Relaxed crystal structures

TlAs3O8 (P-3), relaxed in r2SCAN:
{"group": "P-3", "cell": {"a": 4.787, "c": 8.855}, "sites": [["Tl", "1a", 0, 0, 0], ["As", "1b", 0, 0, 0.5], ["As", "2d", "1/3", "2/3", 0.3103], ["O", "2d", "1/3", "2/3", 0.1261], ["O", "6g", 0.0155, 0.3145, 0.3782]]}

HfZr3O8 (P1), relaxed in r2SCAN:
{"group": "P1", "cell": {"a": 5.144, "b": 5.216, "c": 5.321, "alpha": 90.06, "beta": 99.41, "gamma": 89.93}, "sites": [["Hf", "1a", 0.275, 0.04, 0.208], ["Zr", "1a", 0.7227, 0.5406, 0.2894], ["Zr", "1a", 0.7218, 0.9566, 0.7899], ["Zr", "1a", 0.2742, 0.4558, 0.7087], ["O", "1a", 0.0676, 0.329, 0.3438], ["O", "1a", 0.9311, 0.8315, 0.1564], ["O", "1a", 0.9274, 0.6628, 0.656], ["O", "1a", 0.0684, 0.1637, 0.8453], ["O", "1a", 0.4458, 0.757, 0.4763], ["O", "1a", 0.5477, 0.2552, 0.0218], ["O", "1a", 0.5481, 0.24, 0.5201], ["O", "1a", 0.447, 0.7425, 0.9781]]}
